Relaxed surfaces of Bi3SbTe6 (R-3m)

Miller indices refer to the conventional cell with roughly a = 8.9 Å, c = 33.0 Å. A slab's termination, or an adsorbate's site, needn't be the most stable one. Unless it was free, the lattice is the bulk crystal's, which may come from another functional.

A (0001) slab with N added as an adsorbate (6 Bi, 1 N, 2 Sb and 12 Te atoms, net moment 1 μB), relaxed in RPBE with the first 12 atoms held:
21
Lattice="8.5847 0 0 -4.2924 7.4346 0 0 0 22.0962" pbc="T T F"
Te 0 0 5.844
Te 4.292 0.07 5.9
Te 2.207 3.682 5.9
Te 6.378 3.682 5.9
Bi 0 2.467 7.665
Sb 4.292 2.478 7.691
Bi -2.156 6.201 7.665
Bi 2.156 6.201 7.665
Te 2.146 1.239 9.798
Te 6.439 1.239 9.798
Te 0 4.956 9.798
Te 4.292 4.956 9.798
Sb 0.164 0.155 11.935
Bi 2.079 3.588 11.905
Bi 0.106 7.41 11.944
Bi 6.321 3.775 11.964
N 0.701 1.973 12.935
Te 4.241 2.482 13.737
Te -2.169 6.245 13.698
Te 2.256 6.26 13.695
Te -0.607 2.674 14.335

A (0001) slab with N added as an adsorbate (6 Bi, 1 N, 2 Sb and 12 Te atoms, net moment 1 μB), relaxed in RPBE with the first 12 atoms held:
21
Lattice="8.5847 0 0 -4.2924 7.4346 0 0 0 22.0962" pbc="T T F"
Te 0 0 5.844
Te 4.292 0.07 5.9
Te 2.207 3.682 5.9
Te 6.378 3.682 5.9
Bi 0 2.467 7.665
Sb 4.292 2.478 7.691
Bi -2.156 6.201 7.665
Bi 2.156 6.201 7.665
Te 2.146 1.239 9.798
Te 6.439 1.239 9.798
Te 0 4.956 9.798
Te 4.292 4.956 9.798
Sb 0.121 0.07 11.94
Bi 6.352 3.667 11.922
Bi 2.061 3.833 11.94
Bi 0.059 7.302 11.94
N 1.362 5.742 13.081
Te 0.006 2.431 13.696
Te 4.273 2.467 13.742
Te -2.184 6.224 13.696
Te 2.77 6.555 14.291

A (0001) slab with N added as an adsorbate (6 Bi, 1 N, 2 Sb and 12 Te atoms, net moment 0.5 μB), relaxed in RPBE with the first 12 atoms held:
21
Lattice="8.5847 0 0 -4.2924 7.4346 0 0 0 22.0962" pbc="T T F"
Te 0 0 5.844
Te 4.292 0.07 5.9
Te 2.207 3.682 5.9
Te 6.378 3.682 5.9
Bi 0 2.467 7.665
Sb 4.292 2.478 7.691
Bi -2.156 6.201 7.665
Bi 2.156 6.201 7.665
Te 2.146 1.239 9.798
Te 6.439 1.239 9.798
Te 0 4.956 9.798
Te 4.292 4.956 9.798
Bi 4.34 0.012 11.822
Bi 6.455 3.678 11.828
Bi 2.186 3.695 11.873
Sb -4.257 7.418 12.389
Te 4.308 2.47 13.685
Te -0.037 2.559 13.756
Te 2.058 6.191 13.754
Te -1.6 5.88 14.088
N -3.311 6.877 14.138

A (0001) slab with N added as an adsorbate (6 Bi, 1 N, 2 Sb and 12 Te atoms, net moment 0.5 μB), relaxed in RPBE with the first 12 atoms held:
21
Lattice="8.5847 0 0 -4.2924 7.4346 0 0 0 22.0962" pbc="T T F"
Te 0 0 5.844
Te 4.292 0.07 5.9
Te 2.207 3.682 5.9
Te 6.378 3.682 5.9
Bi 0 2.467 7.665
Sb 4.292 2.478 7.691
Bi -2.156 6.201 7.665
Bi 2.156 6.201 7.665
Te 2.146 1.239 9.798
Te 6.439 1.239 9.798
Te 0 4.956 9.798
Te 4.292 4.956 9.798
Sb -0.005 0.066 11.845
Bi 4.314 0.062 11.842
Bi 2.159 3.756 11.886
Bi 6.422 3.744 12.174
Te 2.207 6.26 13.641
Te 0.051 2.363 13.695
Te 4.223 2.415 13.759
Te -2.207 6.81 14.049
N -2.15 4.844 14.089

A (0001) slab with N added as an adsorbate (6 Bi, 1 N, 2 Sb and 12 Te atoms), relaxed in RPBE with the first 12 atoms held:
21
Lattice="8.5847 0 0 -4.2924 7.4346 0 0 0 22.0962" pbc="T T F"
Te 0 0 5.844
Te 4.292 0.07 5.9
Te 2.207 3.682 5.9
Te 6.378 3.682 5.9
Bi 0 2.467 7.665
Sb 4.292 2.478 7.691
Bi -2.156 6.201 7.665
Bi 2.156 6.201 7.665
Te 2.146 1.239 9.798
Te 6.439 1.239 9.798
Te 0 4.956 9.798
Te 4.292 4.956 9.798
Bi 6.28 3.769 11.823
Bi 0.092 7.406 11.927
Sb 0.053 0.18 12.048
Bi 2.053 3.489 11.987
N 0.637 1.962 13.053
Te 4.274 2.47 13.716
Te -2.157 6.181 13.683
Te 2.282 6.342 13.715
Te -0.436 3.115 14.373

A (0001) slab (6 Bi, 2 Sb and 12 Te atoms), relaxed in RPBE with the first 12 atoms held:
20
Lattice="8.5847 0 0 -4.2924 7.4346 0 0 0 22.0962" pbc="T T F"
Te 0 0 5.844
Te 4.292 0.07 5.9
Te 2.207 3.682 5.9
Te 6.378 3.682 5.9
Bi 0 2.467 7.665
Sb 4.292 2.478 7.691
Bi -2.156 6.201 7.665
Bi 2.156 6.201 7.665
Te 2.146 1.239 9.798
Te 6.439 1.239 9.798
Te 0 4.956 9.798
Te 4.292 4.956 9.798
Bi 4.294 0.011 11.912
Bi 2.171 3.709 11.929
Bi 6.436 3.709 11.909
Sb -4.285 7.432 11.921
Te 0.007 2.41 13.685
Te 4.311 2.471 13.729
Te -2.191 6.218 13.68
Te 2.213 6.225 13.681

A (0001) slab with H added as an adsorbate (6 Bi, 1 H, 2 Sb and 12 Te atoms, net moment 0.5 μB), relaxed in RPBE with the first 12 atoms held:
21
Lattice="8.5847 0 0 -4.2924 7.4346 0 0 0 22.0962" pbc="T T F"
Te 0 0 5.844
Te 4.292 0.07 5.9
Te 2.207 3.682 5.9
Te 6.378 3.682 5.9
Bi 0 2.467 7.665
Sb 4.292 2.478 7.691
Bi -2.156 6.201 7.665
Bi 2.156 6.201 7.665
Te 2.146 1.239 9.798
Te 6.439 1.239 9.798
Te 0 4.956 9.798
Te 4.292 4.956 9.798
Sb 8.512 0.042 11.812
Bi 2.177 3.699 11.887
Bi -2.104 3.688 11.962
Bi 0.046 7.413 11.961
H -3.033 6.705 13.184
Te 0.029 2.35 13.656
Te 4.292 2.478 13.738
Te 2.272 6.234 13.655
Te -1.61 5.887 14.053

A (0001) slab with H added as an adsorbate (6 Bi, 1 H, 2 Sb and 12 Te atoms, net moment 1 μB), relaxed in RPBE with the first 12 atoms held:
21
Lattice="8.5847 0 0 -4.2924 7.4346 0 0 0 22.0962" pbc="T T F"
Te 0 0 5.844
Te 4.292 0.07 5.9
Te 2.207 3.682 5.9
Te 6.378 3.682 5.9
Bi 0 2.467 7.665
Sb 4.292 2.478 7.691
Bi -2.156 6.201 7.665
Bi 2.156 6.201 7.665
Te 2.146 1.239 9.798
Te 6.439 1.239 9.798
Te 0 4.956 9.798
Te 4.292 4.956 9.798
Sb 0.007 0.008 11.819
Bi 6.415 3.707 11.899
Bi 2.13 3.701 11.954
Bi -0.025 7.432 11.954
Te -0.024 2.349 13.638
Te -2.28 6.25 13.634
Te 4.285 2.477 13.736
Te 1.918 6.068 14.01
H 0.608 5.314 14.818

A (0001) slab with H added as an adsorbate (6 Bi, 1 H, 2 Sb and 12 Te atoms, net moment 1 μB), relaxed in RPBE with the first 12 atoms held:
21
Lattice="8.5847 0 0 -4.2924 7.4346 0 0 0 22.0962" pbc="T T F"
Te 0 0 5.844
Te 4.292 0.07 5.9
Te 2.207 3.682 5.9
Te 6.378 3.682 5.9
Bi 0 2.467 7.665
Sb 4.292 2.478 7.691
Bi -2.156 6.201 7.665
Bi 2.156 6.201 7.665
Te 2.146 1.239 9.798
Te 6.439 1.239 9.798
Te 0 4.956 9.798
Te 4.292 4.956 9.798
Bi 4.29 0.023 11.834
Sb -0.002 0.015 11.879
Bi -2.159 3.744 11.956
Bi 2.155 3.745 11.953
Te -2.162 6.295 13.647
Te 2.158 6.296 13.646
Te -0.001 2.422 13.678
Te 4.291 2.749 14.04
H 4.298 4.256 14.862

A (0001) slab with H added as an adsorbate (6 Bi, 1 H, 2 Sb and 12 Te atoms, net moment 1 μB), relaxed in RPBE with the first 12 atoms held:
21
Lattice="8.5847 0 0 -4.2924 7.4346 0 0 0 22.0962" pbc="T T F"
Te 0 0 5.844
Te 4.292 0.07 5.9
Te 2.207 3.682 5.9
Te 6.378 3.682 5.9
Bi 0 2.467 7.665
Sb 4.292 2.478 7.691
Bi -2.156 6.201 7.665
Bi 2.156 6.201 7.665
Te 2.146 1.239 9.798
Te 6.439 1.239 9.798
Te 0 4.956 9.798
Te 4.292 4.956 9.798
Bi 4.311 0.003 11.899
Bi 2.184 3.693 11.943
Bi 6.432 3.714 11.856
Sb -4.264 7.393 11.931
Te 4.361 2.479 13.707
Te -2.169 6.16 13.654
Te 2.214 6.215 13.683
Te 0.204 2.293 13.942
H 1.53 1.503 14.709

A (0001) slab with O added as an adsorbate (6 Bi, 1 O, 2 Sb and 12 Te atoms), relaxed in RPBE with the first 12 atoms held:
21
Lattice="8.5847 0 0 -4.2924 7.4346 0 0 0 22.0962" pbc="T T F"
Te 0 0 5.844
Te 4.292 0.07 5.9
Te 2.207 3.682 5.9
Te 6.378 3.682 5.9
Bi 0 2.467 7.665
Sb 4.292 2.478 7.691
Bi -2.156 6.201 7.665
Bi 2.156 6.201 7.665
Te 2.146 1.239 9.798
Te 6.439 1.239 9.798
Te 0 4.956 9.798
Te 4.292 4.956 9.798
Bi 4.292 0.024 11.84
Bi 2.17 3.695 11.876
Bi 6.422 3.712 11.881
Sb 4.277 7.348 12.203
Te 4.301 2.461 13.713
Te -2.116 6.142 13.702
Te 2.102 6.119 13.703
O -0.055 1.083 13.942
Te 0.006 3.057 13.995

A (0001) slab with O added as an adsorbate (6 Bi, 1 O, 2 Sb and 12 Te atoms), relaxed in RPBE with the first 12 atoms held:
21
Lattice="8.5847 0 0 -4.2924 7.4346 0 0 0 22.0962" pbc="T T F"
Te 0 0 5.844
Te 4.292 0.07 5.9
Te 2.207 3.682 5.9
Te 6.378 3.682 5.9
Bi 0 2.467 7.665
Sb 4.292 2.478 7.691
Bi -2.156 6.201 7.665
Bi 2.156 6.201 7.665
Te 2.146 1.239 9.798
Te 6.439 1.239 9.798
Te 0 4.956 9.798
Te 4.292 4.956 9.798
Bi 4.283 0.035 11.911
Bi 2.154 3.733 11.861
Sb 4.29 7.427 11.912
Bi 6.443 3.628 12.018
Te 0.051 2.346 13.667
Te 4.243 2.452 13.712
Te 2.191 6.226 13.677
O -2.046 4.838 13.923
Te -2.205 6.778 13.978

A (0001) slab with CO added as an adsorbate (6 Bi, 1 C, 1 O, 2 Sb and 12 Te atoms), relaxed in RPBE with the first 12 atoms held:
22
Lattice="8.5847 0 0 -4.2924 7.4346 0 0 0 22.0962" pbc="T T F"
Te 0 0 5.844
Te 4.292 0.07 5.9
Te 2.207 3.682 5.9
Te 6.378 3.682 5.9
Bi 0 2.467 7.665
Sb 4.292 2.478 7.691
Bi -2.156 6.201 7.665
Bi 2.156 6.201 7.665
Te 2.146 1.239 9.798
Te 6.439 1.239 9.798
Te 0 4.956 9.798
Te 4.292 4.956 9.798
Sb 0 0 11.898
Bi 4.293 0.011 11.921
Bi 2.155 3.712 11.921
Bi 6.429 3.711 11.919
Te 0 2.41 13.676
Te 4.293 2.478 13.729
Te -2.206 6.229 13.675
Te 2.206 6.23 13.676
O 2.374 1.484 17.915
C 2.248 0.406 18.262

A (0001) slab with C added as an adsorbate (6 Bi, 1 C, 2 Sb and 12 Te atoms, net moment 2 μB), relaxed in RPBE with the first 12 atoms held:
21
Lattice="8.5847 0 0 -4.2924 7.4346 0 0 0 22.0962" pbc="T T F"
Te 0 0 5.844
Te 4.292 0.07 5.9
Te 2.207 3.682 5.9
Te 6.378 3.682 5.9
Bi 0 2.467 7.665
Sb 4.292 2.478 7.691
Bi -2.156 6.201 7.665
Bi 2.156 6.201 7.665
Te 2.146 1.239 9.798
Te 6.439 1.239 9.798
Te 0 4.956 9.798
Te 4.292 4.956 9.798
Bi 6.405 3.691 11.72
C 2.018 1.178 11.837
Bi 4.176 0.022 12.519
Bi 2.116 3.626 12.514
Sb 0.152 0.101 12.585
Te 4.463 2.579 14.046
Te -0.197 2.546 14.099
Te -2.208 5.994 14.097
Te 2.096 6.177 14.351

A (0001) slab with C added as an adsorbate (6 Bi, 1 C, 2 Sb and 12 Te atoms, net moment 0.5 μB), relaxed in RPBE with the first 12 atoms held:
21
Lattice="8.5847 0 0 -4.2924 7.4346 0 0 0 22.0962" pbc="T T F"
Te 0 0 5.844
Te 4.292 0.07 5.9
Te 2.207 3.682 5.9
Te 6.378 3.682 5.9
Bi 0 2.467 7.665
Sb 4.292 2.478 7.691
Bi -2.156 6.201 7.665
Bi 2.156 6.201 7.665
Te 2.146 1.239 9.798
Te 6.439 1.239 9.798
Te 0 4.956 9.798
Te 4.292 4.956 9.798
Bi -2.061 3.669 11.877
Sb -4.243 7.409 11.877
Bi 0.091 7.393 11.888
Bi 2.203 3.684 12.029
Te -2.162 6.206 13.636
Te 0.011 2.394 13.695
Te 2.231 6.228 13.697
C 3.115 3.164 14.034
Te 4.859 2.15 14.233

A (0001) slab with C added as an adsorbate (6 Bi, 1 C, 2 Sb and 12 Te atoms, net moment 2 μB), relaxed in RPBE with the first 12 atoms held:
21
Lattice="8.5847 0 0 -4.2924 7.4346 0 0 0 22.0962" pbc="T T F"
Te 0 0 5.844
Te 4.292 0.07 5.9
Te 2.207 3.682 5.9
Te 6.378 3.682 5.9
Bi 0 2.467 7.665
Sb 4.292 2.478 7.691
Bi -2.156 6.201 7.665
Bi 2.156 6.201 7.665
Te 2.146 1.239 9.798
Te 6.439 1.239 9.798
Te 0 4.956 9.798
Te 4.292 4.956 9.798
Sb 0.034 0.022 11.881
Bi 4.302 0.041 11.872
Bi 2.187 3.706 11.873
Bi 6.401 3.696 11.89
Te 4.288 2.476 13.713
Te 0.013 2.763 13.847
Te -1.893 6.064 13.848
Te 1.899 6.053 13.856
C 0.008 4.962 14.373

A (0001) slab with H added as an adsorbate (6 Bi, 1 H, 2 Sb and 12 Te atoms, net moment 1 μB), relaxed in r2SCAN+D4 with the first 12 atoms held:
21
Lattice="8.7489 0 0 -4.3744 7.5768 0 0 0 22.0167" pbc="T T F"
Te 0 0 5.992
Te 4.374 0.08 6.04
Te 2.256 3.749 6.04
Te 6.493 3.749 6.04
Bi 0 2.514 7.721
Bi -2.197 6.32 7.721
Bi 2.197 6.32 7.721
Sb 4.374 2.526 7.751
Te 2.187 1.263 9.758
Te 6.562 1.263 9.758
Te 0 5.051 9.758
Te 4.374 5.051 9.758
Bi 4.408 0.017 11.782
Sb 8.714 0.02 11.766
Bi 2.207 3.78 11.76
Bi 6.569 3.753 11.783
Te -0.001 2.414 13.437
Te 2.284 6.374 13.437
Te 4.378 2.528 13.505
Te -1.939 6.173 13.738
H -0.609 5.412 14.468

A (0001) slab with H added as an adsorbate (6 Bi, 1 H, 2 Sb and 12 Te atoms, net moment 0.5 μB), relaxed in r2SCAN+D4 with the first 12 atoms held:
21
Lattice="8.7489 0 0 -4.3744 7.5768 0 0 0 22.0167" pbc="T T F"
Te 0 0 5.992
Te 4.374 0.08 6.04
Te 2.256 3.749 6.04
Te 6.493 3.749 6.04
Bi 0 2.514 7.721
Bi -2.197 6.32 7.721
Bi 2.197 6.32 7.721
Sb 4.374 2.526 7.751
Te 2.187 1.263 9.758
Te 6.562 1.263 9.758
Te 0 5.051 9.758
Te 4.374 5.051 9.758
H 0.794 0.46 10.857
Bi 6.489 3.747 11.719
Bi 2.141 3.753 11.802
Bi -0.055 7.554 11.804
Sb 4.144 7.446 12.286
Te -0.041 2.442 13.523
Te 4.36 2.518 13.506
Te -2.282 6.322 13.522
Te 1.69 6.027 13.724

A (0001) slab with H added as an adsorbate (6 Bi, 1 H, 2 Sb and 12 Te atoms, net moment 1 μB), relaxed in r2SCAN+D4 with the first 12 atoms held:
21
Lattice="8.7489 0 0 -4.3744 7.5768 0 0 0 22.0167" pbc="T T F"
Te 0 0 5.992
Te 4.374 0.08 6.04
Te 2.256 3.749 6.04
Te 6.493 3.749 6.04
Bi 0 2.514 7.721
Bi -2.197 6.32 7.721
Bi 2.197 6.32 7.721
Sb 4.374 2.526 7.751
Te 2.187 1.263 9.758
Te 6.562 1.263 9.758
Te 0 5.051 9.758
Te 4.374 5.051 9.758
Bi 4.374 0.008 11.786
Sb 8.675 0.008 11.759
Bi 6.526 3.748 11.785
Bi 2.178 3.769 11.76
Te 2.183 6.364 13.441
Te -0.018 2.45 13.456
Te 4.355 2.482 13.491
Te -2.503 6.206 13.692
H 4.889 5.437 14.375

A (0001) slab with H added as an adsorbate (6 Bi, 1 H, 2 Sb and 12 Te atoms), relaxed in r2SCAN+D4 with the first 12 atoms held:
21
Lattice="8.7489 0 0 -4.3744 7.5768 0 0 0 22.0167" pbc="T T F"
Te 0 0 5.992
Te 4.374 0.08 6.04
Te 2.256 3.749 6.04
Te 6.493 3.749 6.04
Bi 0 2.514 7.721
Bi -2.197 6.32 7.721
Bi 2.197 6.32 7.721
Sb 4.374 2.526 7.751
Te 2.187 1.263 9.758
Te 6.562 1.263 9.758
Te 0 5.051 9.758
Te 4.374 5.051 9.758
Bi 6.473 3.737 11.607
Bi 4.439 0.062 11.664
Bi 2.273 3.813 11.663
Sb 0.362 0.209 13.457
Te 4.348 2.51 13.46
Te 2.277 6.366 13.547
Te -0.12 3.128 13.688
Te -1.726 5.909 13.688
H 0.33 0.19 15.168

A (0001) slab with H added as an adsorbate (6 Bi, 1 H, 2 Sb and 12 Te atoms, net moment 1 μB), relaxed in r2SCAN+D4 with the first 12 atoms held:
21
Lattice="8.7489 0 0 -4.3744 7.5768 0 0 0 22.0167" pbc="T T F"
Te 0 0 5.992
Te 4.374 0.08 6.04
Te 2.256 3.749 6.04
Te 6.493 3.749 6.04
Bi 0 2.514 7.721
Bi -2.197 6.32 7.721
Bi 2.197 6.32 7.721
Sb 4.374 2.526 7.751
Te 2.187 1.263 9.758
Te 6.562 1.263 9.758
Te 0 5.051 9.758
Te 4.374 5.051 9.758
Sb 0.002 0.025 11.735
Bi 4.375 0.016 11.767
Bi -2.176 3.831 11.792
Bi 2.176 3.835 11.793
Te -2.21 6.397 13.437
Te 2.213 6.397 13.439
Te 0.002 2.467 13.454
Te 4.372 2.844 13.772
H 4.368 4.381 14.499

A (0001) slab (6 Bi, 2 Sb and 12 Te atoms), relaxed in r2SCAN+D4 with the first 12 atoms held:
20
Lattice="8.7489 0 0 -4.3744 7.5768 0 0 0 22.0167" pbc="T T F"
Te 0 0 5.992
Te 4.374 0.08 6.04
Te 2.256 3.749 6.04
Te 6.493 3.749 6.04
Bi 0 2.514 7.721
Bi -2.197 6.32 7.721
Bi 2.197 6.32 7.721
Sb 4.374 2.526 7.751
Te 2.187 1.263 9.758
Te 6.562 1.263 9.758
Te 0 5.051 9.758
Te 4.374 5.051 9.758
Bi 4.372 0.006 11.798
Sb 8.74 0.006 11.757
Bi 2.2 3.782 11.781
Bi 6.556 3.787 11.798
Te 0.002 2.449 13.458
Te 4.373 2.527 13.508
Te -2.253 6.352 13.461
Te 2.255 6.351 13.458

A (0001) slab (6 Bi, 2 Sb and 12 Te atoms), relaxed in HSE06+D4 with the first 12 atoms held:
20
Lattice="8.7489 0 0 -4.3744 7.5768 0 0 0 22.0167" pbc="T T F"
Te 0 0 5.992
Te 4.374 0.08 6.04
Te 2.256 3.749 6.04
Te 6.493 3.749 6.04
Bi 0 2.514 7.721
Bi -2.197 6.32 7.721
Bi 2.197 6.32 7.721
Sb 4.374 2.526 7.751
Te 2.187 1.263 9.758
Te 6.562 1.263 9.758
Te 0 5.051 9.758
Te 4.374 5.051 9.758
Sb 0 0 11.711
Bi 4.374 0.015 11.724
Bi 2.2 3.781 11.724
Bi 6.549 3.781 11.724
Te 0 2.445 13.361
Te 4.374 2.526 13.413
Te -2.257 6.354 13.361
Te 2.257 6.354 13.361

A (0001) slab with H added as an adsorbate (6 Bi, 1 H, 2 Sb and 12 Te atoms, net moment 1 μB), relaxed in HSE06+D4 with the first 12 atoms held:
21
Lattice="8.7489 0 0 -4.3744 7.5768 0 0 0 22.0167" pbc="T T F"
Te 0 0 5.992
Te 4.374 0.08 6.04
Te 2.256 3.749 6.04
Te 6.493 3.749 6.04
Bi 0 2.514 7.721
Bi -2.197 6.32 7.721
Bi 2.197 6.32 7.721
Sb 4.374 2.526 7.751
Te 2.187 1.263 9.758
Te 6.562 1.263 9.758
Te 0 5.051 9.758
Te 4.374 5.051 9.758
Bi 4.414 0.012 11.718
Sb 8.706 0.025 11.715
Bi 6.57 3.747 11.718
Bi 2.212 3.774 11.695
Te -0.004 2.413 13.345
Te 2.282 6.373 13.345
Te 4.381 2.521 13.409
Te -1.92 6.159 13.634
H -0.604 5.399 14.379

A (0001) slab (6 Bi, 2 Sb and 12 Te atoms), relaxed in r2SCAN+rVV10:
20
Lattice="8.7489 0 0 -4.3744 7.5768 0 0 0 22.0167" pbc="T T F"
Te 0 0 7.249
Te 4.374 0.079 7.297
Te 2.256 3.749 7.297
Te 6.493 3.749 7.297
Bi 0 2.514 8.978
Sb 4.374 2.526 9.007
Bi -2.197 6.32 8.978
Bi 2.197 6.32 8.978
Te 2.187 1.263 11.008
Te 6.562 1.263 11.008
Te 0 5.051 11.008
Te 4.374 5.051 11.008
Sb 0 0 13.01
Bi 4.374 0.011 13.039
Bi 2.197 3.783 13.039
Bi 6.552 3.783 13.039
Te 0 2.446 14.719
Te -2.256 6.354 14.719
Te 2.256 6.354 14.719
Te 4.374 2.526 14.768

A (0001) slab (12 Bi, 4 Sb and 24 Te atoms), relaxed in r2SCAN+rVV10 with the first 24 atoms held:
40
Lattice="8.7489 0 0 -4.3744 7.5768 0 0 0 32.5353" pbc="T T F"
Te 2.187 1.263 11.008
Te 6.562 1.263 11.008
Te 0 5.051 11.008
Te 4.374 5.051 11.008
Sb 0 0 13.013
Bi 4.374 0.012 13.044
Bi 2.198 3.782 13.044
Bi 6.551 3.782 13.044
Te 0 2.453 14.722
Te -2.25 6.35 14.722
Te 2.25 6.35 14.722
Te 4.374 2.526 14.787
Te 0 5.051 17.749
Te 2.124 1.226 17.813
Te 6.625 1.226 17.813
Te 4.374 5.124 17.813
Sb 0 0 19.522
Bi -2.177 3.794 19.491
Bi 2.177 3.794 19.491
Bi 0 7.565 19.491
Te 0 2.526 21.527
Te 4.374 2.526 21.527
Te -2.187 6.314 21.527
Te 2.187 6.314 21.527
Te 0 0 7.248
Te 4.374 0.079 7.298
Te 2.255 3.749 7.298
Te 6.494 3.749 7.298
Bi 0 2.514 8.975
Sb 4.374 2.526 9.003
Bi -2.198 6.32 8.975
Bi 2.198 6.32 8.975
Sb 0 5.051 23.532
Bi 2.177 1.257 23.56
Bi 6.572 1.257 23.56
Bi 4.374 5.063 23.56
Te -2.119 3.828 25.237
Te 2.119 3.828 25.237
Te 0 7.498 25.237
Te 0 0 25.287

A (0001) slab with N added as an adsorbate (6 Bi, 1 N, 2 Sb and 12 Te atoms), relaxed in RPBE with the first 12 atoms held:
21
Lattice="8.7489 0 0 -4.3744 7.5768 0 0 0 22.1262" pbc="T T F"
Te 0 0 5.932
Te 4.374 0.078 5.984
Te 2.255 3.749 5.984
Te 6.494 3.749 5.984
Bi 0 2.514 7.714
Sb 4.374 2.526 7.744
Bi -2.197 6.32 7.714
Bi 2.197 6.32 7.714
Te 2.187 1.263 9.813
Te 6.562 1.263 9.813
Te 0 5.051 9.813
Te 4.374 5.051 9.813
Bi 2.127 3.653 11.845
Sb 0.162 0.191 11.869
Bi 0.123 7.553 11.957
Bi 6.446 3.883 12.069
N 0.668 2.055 12.748
Te 2.298 6.378 13.645
Te 4.298 2.528 13.706
Te -2.24 6.42 13.67
Te -0.473 2.794 14.26

A (0001) slab with N added as an adsorbate (6 Bi, 1 N, 2 Sb and 12 Te atoms, net moment 1 μB), relaxed in RPBE with the first 12 atoms held:
21
Lattice="8.7489 0 0 -4.3744 7.5768 0 0 0 22.1262" pbc="T T F"
Te 0 0 5.932
Te 4.374 0.078 5.984
Te 2.255 3.749 5.984
Te 6.494 3.749 5.984
Bi 0 2.514 7.714
Sb 4.374 2.526 7.744
Bi -2.197 6.32 7.714
Bi 2.197 6.32 7.714
Te 2.187 1.263 9.813
Te 6.562 1.263 9.813
Te 0 5.051 9.813
Te 4.374 5.051 9.813
Sb 0.181 0.175 11.924
Bi 2.121 3.627 11.896
Bi 6.432 3.852 11.946
Bi 0.129 7.54 11.938
N 0.714 2.009 12.9
Te -2.21 6.363 13.646
Te 2.304 6.378 13.648
Te 4.329 2.523 13.687
Te -0.598 2.745 14.274

A (0001) slab with N added as an adsorbate (6 Bi, 1 N, 2 Sb and 12 Te atoms, net moment 0.5 μB), relaxed in RPBE with the first 12 atoms held:
21
Lattice="8.7489 0 0 -4.3744 7.5768 0 0 0 22.1262" pbc="T T F"
Te 0 0 5.932
Te 4.374 0.078 5.984
Te 2.255 3.749 5.984
Te 6.494 3.749 5.984
Bi 0 2.514 7.714
Sb 4.374 2.526 7.744
Bi -2.197 6.32 7.714
Bi 2.197 6.32 7.714
Te 2.187 1.263 9.813
Te 6.562 1.263 9.813
Te 0 5.051 9.813
Te 4.374 5.051 9.813
Bi 4.44 0.01 11.812
Bi 6.588 3.731 11.815
Bi 2.233 3.761 11.863
Sb -4.359 7.563 12.322
Te 4.396 2.51 13.638
Te -0.039 2.595 13.694
Te 2.104 6.301 13.697
Te -1.653 6.007 14.018
N -3.37 6.988 14.032

A (0001) slab with N added as an adsorbate (6 Bi, 1 N, 2 Sb and 12 Te atoms, net moment 0.5 μB), relaxed in RPBE with the first 12 atoms held:
21
Lattice="8.7489 0 0 -4.3744 7.5768 0 0 0 22.1262" pbc="T T F"
Te 0 0 5.932
Te 4.374 0.078 5.984
Te 2.255 3.749 5.984
Te 6.494 3.749 5.984
Bi 0 2.514 7.714
Sb 4.374 2.526 7.744
Bi -2.197 6.32 7.714
Bi 2.197 6.32 7.714
Te 2.187 1.263 9.813
Te 6.562 1.263 9.813
Te 0 5.051 9.813
Te 4.374 5.051 9.813
Sb -0.008 0.095 11.833
Bi 4.408 0.079 11.82
Bi 2.202 3.843 11.874
Bi 6.541 3.813 12.149
Te 2.251 6.397 13.594
Te 0.052 2.42 13.651
Te 4.297 2.464 13.705
N -2.205 4.979 14.015
Te -2.258 6.944 13.985

A (0001) slab with N added as an adsorbate (6 Bi, 1 N, 2 Sb and 12 Te atoms), relaxed in RPBE with the first 12 atoms held:
21
Lattice="8.7489 0 0 -4.3744 7.5768 0 0 0 22.1262" pbc="T T F"
Te 0 0 5.932
Te 4.374 0.078 5.984
Te 2.255 3.749 5.984
Te 6.494 3.749 5.984
Bi 0 2.514 7.714
Sb 4.374 2.526 7.744
Bi -2.197 6.32 7.714
Bi 2.197 6.32 7.714
Te 2.187 1.263 9.813
Te 6.562 1.263 9.813
Te 0 5.051 9.813
Te 4.374 5.051 9.813
Sb 4.239 7.497 11.693
Bi 4.374 0.021 11.902
Bi 2.207 3.772 11.9
Bi -2.06 3.855 12.165
N 0.722 0.4 13.552
Te 2.141 6.284 13.57
Te 4.431 2.555 13.709
Te 0.262 2.504 13.914
Te -2.06 6.541 13.922

A (0001) slab (6 Bi, 2 Sb and 12 Te atoms), relaxed in RPBE with the first 12 atoms held:
20
Lattice="8.7489 0 0 -4.3744 7.5768 0 0 0 22.1262" pbc="T T F"
Te 0 0 5.932
Te 4.374 0.078 5.984
Te 2.255 3.749 5.984
Te 6.494 3.749 5.984
Bi 0 2.514 7.714
Sb 4.374 2.526 7.744
Bi -2.197 6.32 7.714
Bi 2.197 6.32 7.714
Te 2.187 1.263 9.813
Te 6.562 1.263 9.813
Te 0 5.051 9.813
Te 4.374 5.051 9.813
Bi 4.37 0.013 11.899
Bi 2.207 3.785 11.916
Bi 6.558 3.781 11.892
Sb 4.374 7.575 11.906
Te 0.003 2.452 13.636
Te -2.238 6.335 13.63
Te 2.252 6.352 13.634
Te 4.389 2.525 13.675

A (0001) slab with H added as an adsorbate (6 Bi, 1 H, 2 Sb and 12 Te atoms, net moment 0.5 μB), relaxed in RPBE with the first 12 atoms held:
21
Lattice="8.7489 0 0 -4.3744 7.5768 0 0 0 22.1262" pbc="T T F"
Te 0 0 5.932
Te 4.374 0.078 5.984
Te 2.255 3.749 5.984
Te 6.494 3.749 5.984
Bi 0 2.514 7.714
Sb 4.374 2.526 7.744
Bi -2.197 6.32 7.714
Bi 2.197 6.32 7.714
Te 2.187 1.263 9.813
Te 6.562 1.263 9.813
Te 0 5.051 9.813
Te 4.374 5.051 9.813
Sb 8.656 0.045 11.793
Bi -2.143 3.745 11.932
Bi 2.222 3.762 11.87
Bi 0.058 7.553 11.934
H -3.083 6.826 13.144
Te 0.023 2.385 13.599
Te 2.315 6.35 13.602
Te 4.381 2.516 13.682
Te -1.659 6.004 13.975

A (0001) slab with H added as an adsorbate (6 Bi, 1 H, 2 Sb and 12 Te atoms), relaxed in RPBE with the first 12 atoms held:
21
Lattice="8.7489 0 0 -4.3744 7.5768 0 0 0 22.1262" pbc="T T F"
Te 0 0 5.932
Te 4.374 0.078 5.984
Te 2.255 3.749 5.984
Te 6.494 3.749 5.984
Bi 0 2.514 7.714
Sb 4.374 2.526 7.744
Bi -2.197 6.32 7.714
Bi 2.197 6.32 7.714
Te 2.187 1.263 9.813
Te 6.562 1.263 9.813
Te 0 5.051 9.813
Te 4.374 5.051 9.813
Bi 6.487 3.745 11.719
Bi 4.441 0.057 11.792
Bi 2.27 3.817 11.792
Te 4.35 2.511 13.618
Sb 0.364 0.211 13.808
Te 2.249 6.349 13.779
Te -0.121 3.157 13.893
Te -1.702 5.894 13.893
H 0.311 0.18 15.542
